Relaxed surfaces of Mo6TiAl3N12 (P312)

Miller indices refer to the conventional cell with roughly a = 5.0 Å, c = 10.2 Å. A slab's termination, or an adsorbate's site, needn't be the most stable one. Unless it was free, the lattice is the bulk crystal's, which may come from another functional.

A (0001) slab with AlMo6N12Ti beyond the crystal's formula (Al10Mo24N48Ti4), relaxed in r2SCAN:
86
Lattice="4.9522 0 0 0 8.5775 0 0 0 34.9856" pbc="T T F"
Ti 0.023 5.721 7.692
N 4.181 4.328 8.607
N 1.617 5.739 8.641
N 4.152 7.096 8.606
N 4.113 1.452 8.722
N 1.645 2.877 8.736
N 1.67 8.568 8.738
Mo 0.798 1.411 9.845
Mo 3.321 0.005 9.856
Mo 3.279 2.878 9.855
Mo 0.878 4.268 9.934
Mo 3.278 5.694 9.918
Mo 0.836 7.203 9.932
N 1.756 0.008 11.236
N 4.074 1.503 11.216
N 1.611 2.774 11.233
N 4.205 4.28 11.223
N 4.083 7.077 11.224
N 1.609 5.799 11.251
Al 2.478 1.431 12.361
Al 4.943 2.845 12.363
Al 0 5.716 12.374
Al 2.488 7.159 12.38
N 0.868 1.506 13.664
N 3.349 2.778 13.663
N 0.731 4.284 13.659
N 3.35 5.799 13.66
N 0.873 7.068 13.664
N 3.214 8.574 13.667
Mo 1.613 0.001 14.958
Mo 4.145 1.394 14.958
Mo 1.671 2.889 14.954
Mo 4.088 4.289 14.956
Mo 1.669 5.681 14.956
Mo 4.15 7.179 14.96
N 0.833 1.503 16.262
N 3.362 2.813 16.261
N 0.757 4.256 16.26
N 3.31 5.79 16.261
N 0.888 7.101 16.262
N 3.234 8.546 16.263
Ti 2.476 1.429 17.493
Al 0 2.858 17.493
Ti 0 5.715 17.493
Al 2.476 7.145 17.493
N 4.119 1.503 18.724
N 1.591 2.813 18.725
N 4.195 4.256 18.725
N 1.643 5.79 18.725
N 4.064 7.101 18.723
N 1.719 8.546 18.722
Mo 3.34 0.001 20.028
Mo 0.807 1.394 20.028
Mo 3.281 2.889 20.031
Mo 0.864 4.289 20.03
Mo 3.283 5.681 20.03
Mo 0.802 7.179 20.026
N 4.084 1.506 21.322
N 1.603 2.778 21.323
N 4.222 4.284 21.326
N 1.603 5.799 21.326
N 4.079 7.068 21.321
N 1.739 8.574 21.318
Al 2.474 1.431 22.624
Al 0.01 2.845 22.623
Al 0 5.716 22.612
Al 2.464 7.159 22.606
N 3.197 0.008 23.75
N 3.343 5.799 23.735
N 0.878 1.503 23.77
N 3.341 2.774 23.753
N 0.747 4.28 23.763
N 0.869 7.077 23.761
Mo 1.631 0.005 25.129
Mo 4.154 1.411 25.14
Mo 1.674 2.878 25.131
Mo 4.074 4.268 25.052
Mo 1.674 5.694 25.067
Mo 4.117 7.203 25.053
N 3.307 2.877 26.25
N 3.283 8.568 26.248
N 0.839 1.452 26.263
N 3.336 5.739 26.344
N 0.771 4.328 26.378
N 0.801 7.096 26.379
Ti 4.929 5.721 27.294

A (0001) slab with Al2Mo6N12Ti2 beyond the crystal's formula (Al5Mo12N24Ti3), relaxed in r2SCAN:
44
Lattice="4.9522 0 0 -2.4761 4.2888 0 0 0 34.9856" pbc="T T F"
Ti 2.476 1.43 7.618
N 1.685 0.029 8.607
N 4.085 1.445 8.607
N 1.659 2.815 8.607
Mo 0.792 1.409 9.891
Mo -1.652 2.898 9.891
Mo 0.86 4.27 9.891
N 1.743 0.003 11.211
N 4.078 1.508 11.211
N 1.607 2.777 11.211
Al 2.476 1.43 12.413
Al 0 2.859 12.417
N 0.873 1.515 13.641
N -1.601 2.775 13.641
N 0.728 4.288 13.641
Mo 1.606 0.002 14.954
Mo 4.148 1.39 14.954
Mo 1.675 2.897 14.954
N 0.831 1.508 16.258
N -1.586 2.815 16.258
N 0.755 4.254 16.258
Ti 2.476 1.43 17.493
Al 0 2.859 17.493
N -0.831 1.508 18.728
N 1.586 2.815 18.728
N -0.755 4.254 18.728
Mo 3.346 0.002 20.032
Mo 0.804 1.39 20.032
Mo 3.278 2.897 20.032
N -0.873 1.515 21.345
N 1.601 2.775 21.345
N -0.728 4.288 21.345
Al 2.476 1.43 22.573
Al 0 2.859 22.568
N 3.209 0.003 23.775
N 0.875 1.508 23.775
N 3.345 2.777 23.775
Mo -0.792 1.409 25.094
Mo 1.652 2.898 25.094
Mo -0.86 4.27 25.094
N 3.268 0.029 26.379
N 0.867 1.445 26.379
N 3.294 2.815 26.379
Ti 2.476 1.43 27.368

A (0001) slab with AlMo6N12Ti beyond the crystal's formula (Al4Mo12N24Ti2), relaxed in r2SCAN:
42
Lattice="4.9522 0 0 -2.4761 4.2888 0 0 0 32.5535" pbc="T T F"
N 0.832 1.458 7.516
N -1.629 2.839 7.516
N 0.797 4.28 7.516
Mo -0.81 1.404 8.628
Mo 1.665 2.885 8.628
Mo -0.855 4.288 8.628
N 0.833 1.504 10.005
N -1.59 2.815 10.005
N 0.757 4.258 10.005
Ti 2.476 1.43 11.108
Al 0 2.859 11.203
N -0.838 1.506 12.466
N 1.591 2.81 12.466
N -0.753 4.262 12.466
Mo 3.339 0.003 13.755
Mo 0.809 1.396 13.755
Mo 3.28 2.89 13.755
N -0.87 1.51 15.063
N 1.604 2.78 15.063
N -0.733 4.287 15.063
Al 2.476 1.43 16.277
Al 0 2.859 16.277
N 0.87 1.51 17.49
N -1.604 2.78 17.49
N 0.733 4.287 17.49
Mo 1.613 0.003 18.798
Mo 4.143 1.396 18.798
Mo 1.672 2.89 18.798
N 0.838 1.506 20.087
N -1.591 2.81 20.087
N 0.753 4.262 20.087
Ti 2.476 1.43 21.446
Al 0 2.859 21.35
N -0.833 1.504 22.549
N 1.59 2.815 22.549
N -0.757 4.258 22.549
Mo 0.81 1.404 23.926
Mo -1.665 2.885 23.926
Mo 0.855 4.288 23.926
N -0.832 1.458 25.037
N 1.629 2.839 25.037
N -0.797 4.28 25.037
